Relaxed structures: Zr3Y on amorphous HfO2

The learned potential PET-MAD made the oxide and the electrode by melting and quenching. DFT then relaxed the atoms toward forces of 0.1 eV/Å.

A periodic stack of oxide and electrode (Hf42O84Y12Zr35), relaxed in r2SCAN:
173
Lattice="10.5 0 0 0 10.5 0 0 0 25.5711" pbc="T T T"
O 8.623 3.142 0.034
O 10.343 10.12 0.039
Hf 3.77 5.941 0.409
Hf 5.259 0.318 0.451
O 6.859 9.411 0.947
O 0.975 2.332 0.972
Hf 6.744 7.217 1.057
O 0.128 7.866 1.12
O 0.482 4.851 1.456
O 3.249 4.43 1.744
O 8.885 0.896 1.792
O 5.337 5.942 1.761
O 1.77 10.198 1.754
O 2.882 7.044 1.95
O 4.46 9.619 1.876
Hf 10.324 9.731 2.111
O 5.837 1.333 2.167
O 8.543 6.677 2.225
Hf 0.046 6.439 2.54
Hf 1.722 3.431 2.558
O 6.415 7.843 2.976
Hf 2.952 8.9 2.975
Hf 6.527 9.84 3.038
O 8.652 9.159 3.317
Hf 3.988 5.65 3.43
O 2.723 1.933 3.506
Hf 8.874 2.076 3.5
O 0.851 8.156 3.497
Hf 4.713 1.964 3.747
O 10.486 3.313 3.669
O 10.375 0.484 3.844
O 5.06 3.957 3.871
O 2.132 4.983 4.005
Hf 8.051 7.299 4.198
O 5.006 0.004 4.327
O 7.507 0.783 4.334
O 7.815 3.569 4.297
O 3.931 7.567 4.316
O 9.69 5.962 4.376
O 2.253 9.881 4.724
O 6.699 6.149 5.119
O 6.928 8.888 5.234
Hf 1.391 1.144 5.32
Hf 8.988 10.142 5.251
Hf 9.538 4.23 5.407
O 9.627 2.01 5.629
O 5.462 2.154 5.694
O 9.412 8.199 5.71
Hf 1.023 8.413 5.661
Hf 6.153 4.197 5.752
O 4.297 5.437 5.808
Hf 5.228 7.435 5.934
O 2.487 2.693 5.993
Hf 6.055 0.209 6.195
Hf 2.297 4.728 6.207
O 1.581 6.656 6.254
O 0.224 10.242 6.445
O 8.058 4.226 6.801
O 4.909 9.23 6.826
O 0.367 4.24 6.891
O 7.977 0.098 6.971
Y 8.888 2.053 7.831
Y 3.418 1.967 7.936
Y 8.744 8.671 8.172
Zr 4.411 5.51 8.313
Zr 1.671 7.146 8.363
Zr 1.141 10.02 8.433
Zr 7.672 5.433 8.593
Y 4.407 8.795 8.911
Zr 0.621 4.407 9.121
Zr 5.968 3.235 9.327
Zr 6.317 0.618 10.024
Zr 0.93 1.821 10.286
Zr 9.798 6.651 10.691
Zr 3.419 3.674 10.815
Zr 8.549 3.433 10.884
Y 8.976 0.19 11.095
Zr 5.877 5.533 11.133
Zr 2.515 6.384 11.119
Zr 7.051 8.182 11.086
Zr 3.629 0.719 11.329
Zr 1.206 9.119 11.616
Zr 0.542 4.258 12.394
Zr 4.115 8.179 12.611
Zr 5.838 2.914 12.782
Zr 6.206 10.483 13.099
Zr 8.22 5.46 13.164
Zr 0.401 1.156 13.433
Zr 9.244 8.77 13.564
Zr 2.88 2.768 13.729
Zr 4.239 5.516 13.696
Zr 1.344 6.794 14.082
Zr 3.086 10.299 14.191
Zr 8.356 2.42 14.343
Zr 6.536 7.779 14.555
Zr 0.329 4.057 15.402
Zr 6.649 4.688 15.608
Zr 9.105 6.643 15.716
Zr 3.707 7.823 15.67
Zr 0.906 9.341 15.831
Y 5.385 1.689 15.985
Zr 1.077 1.697 16.53
Y 8.5 10.209 16.482
Y 3.37 4.622 16.729
Y 1.028 6.852 17.845
Y 6.174 7.148 17.895
Y 3.287 10.094 18.116
O 5.066 0.994 18.248
Y 8.57 3.335 18.269
O 8.453 0.093 18.759
Hf 4.609 2.825 19.045
Hf 10.489 0.4 19.128
O 3.072 4.602 19.132
O 0.066 5.083 19.095
Hf 1.291 3.353 19.228
O 7.736 7.441 19.444
O 5.552 9.094 19.415
Hf 6.622 0.306 19.551
O 6.801 2.382 19.556
O 0.095 7.895 19.738
O 5.409 6.444 19.844
O 2.953 2.087 19.991
O 10.046 2.278 19.962
O 1.884 10.154 19.994
Hf 9.266 6.318 20.125
O 8.135 4.616 20.197
O 5.095 3.953 20.685
Hf 3.891 5.593 20.747
Hf 6.322 7.892 20.909
Hf 1.541 8.377 21.054
O 5.184 0.833 21.254
Hf 6.913 3.58 21.312
Hf 3.196 0.658 21.408
O 2.179 6.512 21.409
O 7.238 9.84 21.45
O 1.069 3.522 21.5
O 10.093 0.221 21.57
O 10.152 6.051 21.908
O 8.054 7.378 21.991
O 3.184 9.22 22.021
Hf 10.085 2.222 22.112
O 8.02 2.094 22.186
O 4.944 7.256 22.28
O 3.374 4.542 22.494
Hf 9.032 9.197 22.519
Hf 1.317 5.091 22.746
O 0.529 8.575 22.742
Hf 6.46 0.762 22.969
O 7.264 4.748 22.966
O 2.639 1.493 23.085
O 5.63 2.706 23.132
O 9.855 4.024 23.348
Hf 8.804 6.076 23.521
Hf 3.99 8.296 23.741
O 8.182 10.434 23.799
Hf 3.698 3.107 23.86
O 5.194 10.024 24.017
O 0.027 1.718 24.221
O 9.147 7.977 24.224
O 2.603 6.852 24.416
O 1.953 3.953 24.489
O 0.18 5.948 24.522
Hf 6.799 3.854 24.709
O 2.333 9.387 24.707
Hf 0.702 7.998 24.777
O 6.724 1.559 25.051
O 4.875 4.329 25.082
Hf 0.084 3.805 25.299
O 7.546 5.721 25.274
O 5.091 7.422 25.261
Hf 1.715 0.708 25.36
Hf 8.811 1.084 25.366
O 3.642 1.498 25.512

A periodic stack of oxide and electrode (Hf42O84Y12Zr35), relaxed in r2SCAN:
173
Lattice="10.5 0 0 0 10.5 0 0 0 25.4805" pbc="T T T"
O 4.321 1.063 0.241
O 6.482 8.736 0.426
Hf 2.061 7.232 0.739
O 3.423 8.843 0.92
O 0.66 5.508 0.995
O 2.167 0.829 1.532
O 3.708 6.403 1.616
O 8.92 10.412 1.602
Hf 0.198 1.191 1.676
O 5.493 3.154 1.683
O 6.399 6.434 1.702
O 8.382 3.637 1.849
Hf 5.092 8.198 1.837
O 0.821 8.071 1.944
Hf 4.083 1.281 2.295
O 5.393 10.132 2.535
O 0.445 2.945 2.641
Hf 4.305 4.818 2.606
Hf 9.858 4.78 2.557
O 9.001 6.657 2.609
O 3.164 3.153 2.719
Hf 9.693 8.674 2.754
Hf 7.104 3.222 3.266
O 7.633 8.673 3.323
O 0.216 10.482 3.324
Hf 7.196 6.635 3.718
O 5.252 7.572 3.839
O 3.053 0.632 3.966
O 5.549 1.756 3.98
O 5.774 4.769 3.974
Hf 6.906 10.437 4.032
O 8.141 1.665 4.103
Hf 1.797 3.334 4.228
O 8.287 4.699 4.17
O 0.587 4.962 4.211
O 3.173 5.265 4.221
O 2.524 8.234 4.417
O 0.004 8.207 4.621
Hf 1.479 9.991 4.857
O 0.855 1.818 5.173
Hf 1.446 6.621 5.277
O 5.574 9.935 5.436
Hf 4.274 1.156 5.593
O 7.741 7.005 5.635
Hf 4.172 8.368 5.553
O 8.209 10.066 5.645
O 3.389 2.985 5.686
Hf 9.473 1.342 5.769
Hf 4.491 4.838 5.934
Hf 8.573 5.065 6.315
O 3.075 10.144 6.322
O 10.2 6.329 6.431
O 0.114 10.121 6.362
O 9.18 3.175 6.523
O 4.769 6.744 6.539
Hf 9.236 8.289 6.478
O 6.502 4.603 6.594
O 2.412 5.23 6.605
O 5.115 1.193 7.412
Y 6.964 10.29 7.623
Zr 2.41 3.582 7.982
Y 6.23 2.994 8.145
Zr 2.936 6.698 8.141
Y 6.406 6.679 8.11
Y 0.372 10.28 8.558
Y 3.721 10.361 8.746
Y 9.824 3.088 8.82
Zr 10.166 6.337 8.846
Zr 8.701 8.495 9.742
Zr 4.365 4.62 10.016
Zr 1.958 1.901 10.538
Zr 8.322 0.954 10.554
Zr 6.114 9.339 10.633
Zr 1.546 8.082 10.658
Y 7.494 4.663 10.833
Zr 1.597 4.916 10.817
Zr 4.16 7.272 10.86
Y 5.27 1.832 11.402
Zr 0.181 10.293 12.045
Zr 3.527 10.006 12.267
Y 9.814 6.62 12.405
Zr 9.793 2.845 12.469
Zr 6.586 7.148 12.62
Zr 7.292 9.97 13.16
Zr 2.184 2.506 13.284
Y 4.888 4.598 13.326
Zr 2.436 6.586 13.426
Zr 6.981 2.354 14.117
Zr 9.64 0.584 14.67
Zr 1.858 9.529 14.705
Zr 4.771 8.215 14.833
Zr 8.802 8.112 14.989
Zr 0.243 4.496 15.097
Zr 7.522 5.252 15.188
Zr 4.232 0.849 15.254
Zr 3.194 4.648 15.776
Zr 1.122 7.148 16.086
Zr 1.52 1.915 16.24
Zr 6.93 10.24 16.422
Zr 8.732 2.65 16.614
Zr 5.694 2.933 16.81
Zr 10.165 9.624 17.247
Zr 3.3 8.875 17.498
Zr 9.116 6.771 17.663
Y 5.622 6.277 17.77
Y 1.108 4.479 18.269
O 1.511 2.143 18.613
O 7.028 10.039 18.569
Hf 3.459 1.588 18.704
O 9.067 2.404 18.701
O 5.346 2.426 18.947
Hf 7.269 1.484 19.2
O 4.399 7.673 19.247
O 3.676 10.201 19.241
O 7.439 6.272 19.319
O 0.283 10.143 19.304
Hf 8.55 4.391 19.484
O 4.937 5.023 19.601
O 10.126 6.176 19.559
Hf 5.484 9.428 19.655
Hf 10.481 1.568 19.999
Hf 0.175 8.305 20.068
O 2.052 4.819 20.214
O 10.313 3.7 20.253
Hf 3.51 6.191 20.386
O 7.262 3.201 20.577
O 6.081 0.584 20.828
O 8.699 0.85 20.764
Hf 5.254 3.483 20.809
O 3.608 2.217 20.851
O 1.673 7.157 21.044
Hf 0.419 5.373 21.316
Hf 7.417 6.813 21.264
O 9.043 8.052 21.301
O 6.046 8.326 21.284
O 8.746 5.219 21.674
O 0.87 1.732 21.786
O 3.788 4.526 21.942
O 6.19 5.289 22.132
O 3.972 7.061 22.29
O 0.676 9.13 22.282
Hf 7.408 1.007 22.358
Hf 2.602 2.801 22.489
O 6.144 2.607 22.925
O 1.091 4.13 22.876
O 8.793 2.511 23.014
Hf 2.139 7.858 23.008
Hf 7.651 4.165 23.129
O 0.199 6.597 23.199
Hf 5.391 8.515 23.236
O 7.51 7.472 23.307
Hf 9.575 8.359 23.308
O 6.468 10.137 23.534
O 3.564 9.317 23.56
O 8.979 10.426 23.577
Hf 0.012 1.506 23.694
Hf 4.433 5.357 23.685
O 2.183 1.355 23.83
O 3.83 3.471 24.224
O 2.541 6.144 24.39
Hf 0.267 4.885 24.622
O 8.753 5.223 24.584
O 5.329 6.998 24.582
O 6.245 4.612 24.697
O 1.397 8.536 24.779
Hf 5.535 2.581 25.122
O 0.069 2.948 25.115
Hf 2.507 10.385 25.183
O 0.401 0.328 25.309
O 7.188 1.499 25.319
Hf 7.296 6.728 25.314
O 8.889 8.146 25.278
Hf 7.833 10.122 25.398

A periodic stack of oxide and electrode (Hf42O84Y12Zr35), relaxed in r2SCAN:
173
Lattice="10.5 0 0 0 10.5 0 0 0 25.2994" pbc="T T T"
O 1.349 0.742 0.023
O 6.416 0.926 0.062
Hf 1.054 4.377 0.604
O 7.88 3.034 0.793
Hf 6.468 9.53 0.825
O 7.296 5.56 1.129
O 9.913 5.712 1.052
O 2.005 6.218 1.073
O 4.908 2.984 1.236
O 10.336 3.021 1.44
O 4.656 6.322 1.425
Hf 10.432 0.902 1.512
O 3.994 0.397 1.618
O 7.857 8.034 1.598
O 2.849 8.576 1.558
O 10.314 9.33 1.788
O 2.476 3.857 1.897
Hf 6.637 1.917 1.951
O 7.613 0.115 2.143
Hf 8.735 4.292 2.201
Hf 1.061 7.764 2.204
O 5.493 8.734 2.394
O 1.594 1.256 2.592
Hf 6.413 6.806 2.618
Hf 3.477 2.219 2.717
Hf 3.409 5.517 2.856
Hf 3.732 9.464 3.14
O 7.986 2.67 3.348
Hf 8.72 9.298 3.308
O 5.396 1.691 3.463
O 9.795 0.645 3.609
O 7.559 5.358 3.578
O 2.021 6.629 3.73
O 10.116 7.609 3.699
O 1.718 9.151 3.814
O 3.951 3.884 3.99
O 10.002 4.555 4.019
O 4.869 6.533 3.99
O 3.336 0.69 4.243
O 7.537 7.873 4.215
Hf 1.195 0.741 4.611
Hf 8.941 6.277 4.731
O 7.326 0.018 4.75
O 1.847 2.696 4.972
O 4.667 9.11 5.062
Hf 5.285 0.618 5.218
Hf 8.409 1.723 5.15
Hf 1.03 7.98 5.448
O 6.434 2.364 5.811
Hf 0.362 3.88 5.822
O 10.315 1.649 5.954
Hf 3.648 3.456 6.014
Hf 4.624 7.126 5.984
O 0.088 6.085 6.115
O 1.53 9.94 6.235
O 4.901 5.115 6.272
O 7.707 6.223 6.3
O 8.83 3.625 6.375
Hf 6.845 4.291 6.429
Y 7.371 8.956 6.356
O 2.741 7.47 6.532
O 3.972 1.452 6.7
O 2.111 4.365 6.877
Y 3.32 9.704 7.648
Y 10.329 10.46 7.676
Zr 5.922 1.544 7.942
Y 9.069 6.581 7.983
Y 2.015 6.152 8.378
Zr 5.335 4.904 8.731
Y 8.816 3.181 8.947
Y 2.869 2.511 9.058
Zr 6.134 8.116 9.096
Zr 7.998 0.074 10.031
Zr 10.088 8.071 10.331
Zr 4.946 0.072 10.572
Zr 0.364 1.621 10.831
Zr 5.876 2.702 10.768
Zr 3.904 7.56 10.937
Zr 2.064 9.959 10.964
Zr 0.485 4.811 11.083
Zr 3.763 4.716 11.169
Y 7.355 5.656 11.254
Zr 6.604 8.666 12.072
Zr 8.866 2.791 12.422
Zr 3.275 2.169 12.549
Zr 1.322 7.461 12.566
Zr 9.277 9.532 12.891
Zr 6.67 1.04 13.424
Zr 3.825 9.309 13.58
Zr 1.279 0.677 13.742
Zr 5.755 3.717 13.73
Zr 3.413 5.969 13.793
Zr 9.377 6.494 13.816
Zr 0.857 3.79 14.133
Zr 6.268 6.7 14.41
Zr 9.357 1.215 15.246
Zr 8.499 4.165 15.205
Zr 0.514 8.771 15.196
Zr 6.832 9.51 15.233
Zr 4.253 1.149 15.341
Zr 4.562 4.892 16.366
Y 1.396 6.048 16.484
Zr 4.253 7.95 16.509
Zr 1.69 0.002 16.832
Y 6.681 2.416 17.043
Zr 2.397 2.817 17.047
Y 8.32 7.021 16.996
Zr 10.117 3.115 17.591
O 5.318 4.405 18.32
Y 9.202 10.327 18.263
O 4.363 8.162 18.595
O 1.432 6.391 18.702
O 7.225 6.421 18.923
O 9.346 8.108 18.937
O 0.964 10.065 18.932
Hf 5.11 6.292 19.151
O 6.92 2.685 19.258
O 9.989 4.478 19.289
O 2.996 2.961 19.383
Hf 0.857 8.105 19.397
Hf 1.6 4.568 19.478
Hf 8.021 4.515 19.563
Hf 1.385 1.406 19.717
O 9.683 1.438 19.811
O 7.624 10.029 19.88
Hf 4.919 3.364 20.095
O 3.305 0.443 20.237
Hf 7.797 7.981 20.298
Hf 4.179 9.185 20.303
O 3.594 5.399 20.365
Hf 7.729 1.424 20.761
O 6.101 4.894 20.826
O 5.735 7.725 20.765
O 2.453 8.383 20.858
O 5.607 1.738 21.131
O 8.502 6.045 21.197
O 0.068 7.753 21.306
O 8.198 3.373 21.384
O 1.164 4.829 21.495
O 1.796 1.912 21.727
Hf 3.832 1.21 22.104
O 4.966 9.843 22.091
O 4.001 3.427 22.249
O 7.736 8.563 22.169
Hf 3.037 5.287 22.381
Hf 10.266 6.055 22.402
Hf 7.281 4.842 22.52
O 7.844 0.715 22.687
Hf 1.477 8.627 22.735
O 0.142 10.192 22.743
O 4.057 7.089 22.973
Hf 5.807 8.2 22.988
O 2.634 10.285 23.073
O 1.581 6.472 23.3
Hf 0.913 1.682 23.494
Hf 8.909 9.583 23.508
O 9.711 2.545 23.577
O 6.467 3.388 23.745
O 8.971 5.208 23.727
O 6.661 6.382 23.696
O 9.798 7.731 23.877
O 3.91 1.492 24.202
Hf 7.977 1.998 24.32
O 1.663 3.429 24.3
O 3.743 5.061 24.416
Hf 4.641 3.293 24.583
O 7.327 8.641 24.555
O 2.078 8.488 24.654
O 4.784 8.808 24.871
O 9.119 0.415 25.1
Hf 8.299 6.683 25.109
Hf 3.493 7.023 25.121
Hf 3.105 10.209 25.152

A periodic stack of oxide and electrode (Hf42O84Y12Zr35), relaxed in r2SCAN:
173
Lattice="10.5 0 0 0 10.5 0 0 0 25.2787" pbc="T T T"
O 4.335 0.729 0.192
Hf 5.301 4.678 0.187
Hf 3.198 7.321 0.315
Hf 7.071 7.354 0.529
Hf 2.951 2.227 0.824
O 6.898 10.483 0.93
O 1.264 1.151 0.974
O 5.191 8.035 1.003
O 8.848 3.022 1.083
O 8.962 6.394 1.09
O 1.394 6.69 1.133
O 0.323 9.348 1.239
O 2.929 9.053 1.448
Hf 6.994 2.082 1.625
O 3.862 5.744 1.6
O 6.558 5.617 1.685
Hf 4.834 9.966 1.722
Hf 8.92 9.702 1.815
O 5.027 3.315 1.932
Hf 8.795 4.766 2.226
O 7.708 8.236 2.495
O 3.281 0.863 2.593
O 2.5 3.397 2.622
Hf 1.574 10.123 2.744
O 8.489 0.885 2.79
O 0.148 4.414 2.832
Hf 1.93 5.549 2.8
O 5.767 1.103 3.019
O 7.4 3.44 3.052
Hf 5.263 5.307 3.252
O 5.028 9.227 3.609
Hf 4.08 2.426 3.731
O 10.098 9.392 3.686
O 0.8 1.188 3.928
O 8.28 5.554 4.039
O 3.517 6.015 4.131
O 1.047 6.757 4.221
Hf 7.773 7.486 4.339
Hf 0.892 3.21 4.379
O 2.325 9.061 4.409
O 5.892 6.858 4.456
Hf 9.297 0.685 4.684
O 5.434 3.837 4.662
Hf 5.963 0.064 4.868
O 9.46 2.756 4.883
Hf 4.08 7.986 4.955
Hf 7.536 3.47 5.114
O 7.715 9.451 5.115
O 2.826 3.284 5.218
O 4.468 1.267 5.352
O 7.401 1.471 5.389
Hf 0.612 8.342 5.434
Hf 2.266 5.463 5.849
O 9.107 7.425 5.939
O 5.151 9.204 6.202
O 10.11 10.159 6.328
O 0.648 4.245 6.379
O 7.959 4.64 6.67
O 3.629 7.014 6.68
O 0.933 6.864 6.841
Y 4.339 2.799 6.914
Hf 9.676 5.67 7.014
Y 8.189 8.993 7.408
Zr 0.629 0.092 8.125
Y 4.147 9.082 8.165
Zr 1.568 3.443 8.295
Zr 3.925 5.758 8.452
Zr 6.97 4.508 8.595
Zr 0.906 7.676 8.903
Zr 9.049 6.189 9.949
Zr 6.794 1.225 10.034
Y 3.654 1.608 9.994
Y 9.792 2.608 10.061
Zr 6.234 7.144 10.241
Zr 8.96 9.273 10.415
Zr 1.583 5.021 10.731
Zr 3.338 7.391 10.952
Zr 4.6 4.472 11.156
Zr 7.455 3.995 11.623
Y 1.476 10.092 11.559
Zr 5.408 9.622 11.91
Zr 0.132 7.242 12.186
Zr 2.029 2.534 12.537
Y 8.49 1.083 12.802
Zr 5.312 1.902 12.847
Zr 7.963 7.298 13.165
Zr 5.203 7.006 13.456
Zr 2.804 5.101 13.58
Y 9.938 4.284 13.665
Zr 2.247 7.848 14.248
Zr 10.093 9.443 14.37
Zr 6.671 4.505 14.642
Zr 3.436 10.484 14.638
Zr 6.497 9.407 14.884
Zr 4.116 2.837 15.236
Zr 10.013 6.852 15.582
Y 0.451 1.723 15.776
Zr 7.34 1.79 15.809
Zr 4.449 5.994 16.056
Zr 7.065 6.834 16.765
Zr 1.216 9.104 16.847
Y 1.899 4.928 17.082
Zr 4.107 8.57 17.125
Zr 5.421 0.489 17.278
Y 9.053 4.107 17.514
Y 8.572 9.632 17.486
Zr 2.904 1.495 17.694
O 9.078 1.691 17.701
Zr 5.681 3.865 17.698
O 0.282 5.177 18.59
O 0.118 9.236 18.69
Hf 0.213 0.817 19.037
Hf 7.32 1.716 19.119
O 5.053 2.127 19.108
Hf 10.157 7.191 19.131
O 7.562 3.715 19.16
O 4.027 8.276 19.301
Hf 4.011 6.263 19.381
O 8.224 7.927 19.409
O 6.146 10.263 19.455
O 2.409 1.085 19.738
O 2.722 4.59 19.734
O 8.647 0.252 19.774
O 5.298 4.75 19.928
Hf 7.282 5.623 20.012
Hf 4.13 10.114 20.102
O 10.206 2.594 20.338
Hf 0.78 4.314 20.382
Hf 4.083 3.171 20.627
O 9.306 5.581 20.563
O 1.074 7.094 20.627
Hf 7.226 9.132 20.757
O 0.322 0.178 21.037
O 7.247 1.907 21.249
O 6.594 7.17 21.291
O 2.698 9.538 21.588
O 4.124 1.158 21.686
Hf 9.22 1.293 21.697
O 3.68 6.662 21.666
O 2.293 3.079 21.766
O 5.352 9.292 21.76
Hf 1.917 1.015 21.884
O 7.272 4.662 21.973
Hf 2.018 7.738 22.245
O 0.615 4.725 22.311
O 8.321 9.996 22.308
O 4.788 3.722 22.399
Hf 9.13 5.169 22.64
Hf 6.595 2.936 22.883
Hf 5.313 7.173 22.92
O 8.748 2.867 23.147
O 0.246 1.37 23.224
O 9.297 6.987 23.203
Hf 4.444 10.386 23.387
Hf 2.564 4.447 23.471
O 6.224 0.925 23.554
O 2.506 0.5 23.788
O 3.74 8.4 23.812
O 1.768 6.335 23.911
O 0.856 8.62 23.881
O 6.344 8.621 24.055
O 4.128 5.856 24.208
Hf 7.627 10.125 24.222
O 6.544 6.049 24.355
O 9.842 4.851 24.58
Hf 0.728 10.403 24.735
Hf 10.019 2.842 24.764
O 1.491 3.354 24.828
O 3.842 3.451 24.781
Hf 10.341 6.941 24.914
O 6.579 3.17 25.006
O 9.272 0.611 25.107
O 8.658 8.594 25.273

A periodic stack of oxide and electrode (Hf42O84Y12Zr35), relaxed in r2SCAN:
173
Lattice="10.5 0 0 0 10.5 0 0 0 25.1221" pbc="T T T"
Hf 3.702 9.894 0.107
Hf 6.096 3.903 0.184
Hf 6.878 7.096 0.188
Hf 2.227 4.451 0.613
O 7.815 5.294 0.644
Hf 0.798 1.127 0.766
Hf 7.924 1.06 0.785
O 9.637 10.21 0.85
O 0.124 4.795 0.901
Hf 0.006 8.444 0.891
O 1.707 9.693 1.094
O 6.231 2.148 1.258
O 9.569 2.018 1.549
O 8.772 7.703 1.5
O 1.594 2.817 1.814
O 6.898 10.165 1.942
O 5.679 4.678 2.005
O 2.693 5.504 2.098
O 6.409 7.262 2.096
O 4.061 9.512 2.054
O 0.95 7.77 2.636
O 7.953 3.548 2.735
O 4.172 1.686 2.766
Hf 9.984 3.608 2.807
Hf 7.45 5.538 2.915
Hf 7.776 8.645 2.994
O 1.238 0.709 3.161
Hf 5.79 3.03 3.158
Hf 5.287 0.081 3.32
Hf 2.255 9.347 3.269
O 9.478 5.441 3.528
Hf 2.49 2.465 3.627
Hf 1.723 6.242 3.703
O 1.281 4.16 4.074
O 8.918 9.862 4.125
O 6.536 1.469 4.23
O 4.068 3.644 4.228
O 3.095 7.57 4.236
O 7.791 7.075 4.315
O 6.185 9.071 4.425
O 9.779 2.463 4.513
O 6.648 4.437 4.616
O 3.702 10.178 4.597
Hf 10.349 0.538 4.969
O 1.109 9.456 5.018
O 0.61 6.655 5.436
O 1.835 1.901 5.504
Hf 9.138 6.344 5.633
Hf 7.865 2.891 5.74
Hf 4.569 8.355 5.739
Hf 4.813 4.504 5.892
O 5.171 6.45 5.939
Hf 7.527 9.657 5.984
O 8.551 0.932 6.212
O 9.387 4.38 6.185
Hf 0.966 3.679 6.307
O 2.779 4.612 6.423
O 9.124 8.369 6.368
O 5.891 2.86 6.521
O 5.357 10.193 6.653
Y 3.077 0.513 6.81
Hf 0.85 8.266 6.782
O 2.874 8.702 6.832
Y 5.905 6.464 8.124
Y 8.969 1.108 8.447
Zr 9.059 4.496 8.423
Zr 3.01 4.975 8.54
Y 8.63 8.039 8.619
Zr 5.922 9.728 8.564
Y 5.982 2.947 8.676
Zr 3.282 8.014 8.883
Zr 1.11 2.793 9.371
Zr 0.695 6.643 9.521
Zr 0.975 9.93 9.488
Y 3.785 0.171 10.89
Zr 6.721 5.185 10.891
Zr 8.909 2.933 11.417
Zr 3.693 3.368 11.393
Zr 6.647 0.951 11.454
Y 6.196 8.326 11.54
Zr 9.267 10.086 11.516
Zr 3.701 6.261 11.581
Zr 0.979 4.658 11.944
Zr 9.152 6.73 11.85
Zr 1.477 8.54 11.929
Zr 1.11 1.564 11.979
Zr 6.184 3.24 13.152
Zr 6.254 6.307 13.785
Zr 8.469 1.282 14.135
Y 3.71 1.296 14.191
Zr 8.868 4.612 14.171
Zr 0.77 6.722 14.19
Zr 3.47 8.38 14.158
Zr 8.665 8.6 14.199
Zr 3.475 4.716 14.336
Zr 0.829 10.259 14.481
Zr 0.709 2.905 14.605
Zr 5.952 9.43 14.669
Zr 6.405 4.16 15.89
Y 8.451 6.611 16.931
Y 4.745 6.832 16.947
Zr 1.26 8.351 16.879
Zr 9.554 10.311 16.88
Zr 1.567 1.717 16.988
Zr 9.097 2.854 16.994
Zr 3.728 10.226 17.038
Y 1.315 5.042 17.103
Y 6.696 0.67 17.222
Zr 4.175 2.797 17.202
O 6.529 5.449 17.554
O 10.496 6.567 18.017
O 2.316 3.499 18.213
O 8.771 3.919 18.866
O 8.042 7.684 18.851
Hf 6.592 3.857 19.04
O 4.639 7.475 19.12
O 1.52 8.378 19.134
O 6.421 9.771 19.241
O 3.523 10.101 19.172
O 6.919 1.716 19.292
Hf 1.356 0.094 19.43
O 4.655 3.056 19.366
O 9.838 9.861 19.373
Hf 9.958 7.788 19.54
Hf 5.052 0.803 20.012
Hf 8.097 0.159 20.104
Hf 2.633 2.944 20.139
Hf 6.414 7.779 20.12
O 6.336 5.636 20.189
Hf 3.289 8.392 20.284
O 1.005 1.747 20.646
O 0.927 4.476 20.571
Hf 9.397 4.36 20.717
O 9.081 6.268 20.775
O 7.334 3.586 21.159
O 4.902 9.246 21.288
O 2.095 9.863 21.299
O 3.873 1.755 21.419
O 7.76 8.832 21.395
O 10.444 8.185 21.539
O 6.533 0.713 21.608
O 9.114 1.008 21.682
O 2.569 7.199 21.871
Hf 6.122 5.081 22.117
O 4.079 5.134 22.237
O 5.8 7.166 22.186
Hf 1.946 5.163 22.255
O 9.434 3.268 22.508
Hf 0.382 1.784 22.569
Hf 7.611 2.099 22.682
O 2.127 3.142 22.672
Hf 9.09 7.197 22.699
Hf 1.287 8.93 22.824
Hf 6.338 9.497 22.938
O 0.025 5.508 23.04
O 5.798 3.148 23.245
O 7.928 5.513 23.167
Hf 3.908 2.172 23.455
Hf 4.087 6.94 23.492
O 0.617 0.13 23.646
O 4.84 0.355 23.793
O 7.799 8.222 23.917
O 7.503 0.447 24.024
O 10.488 7.865 24.131
O 2.836 8.531 24.068
O 2.513 5.777 24.215
Hf 9.46 4.348 24.444
O 5.528 5.774 24.44
O 0.317 2.646 24.49
O 7.951 2.914 24.622
O 5.287 8.412 24.575
O 2.726 1.164 24.872
O 3.987 3.526 25.072
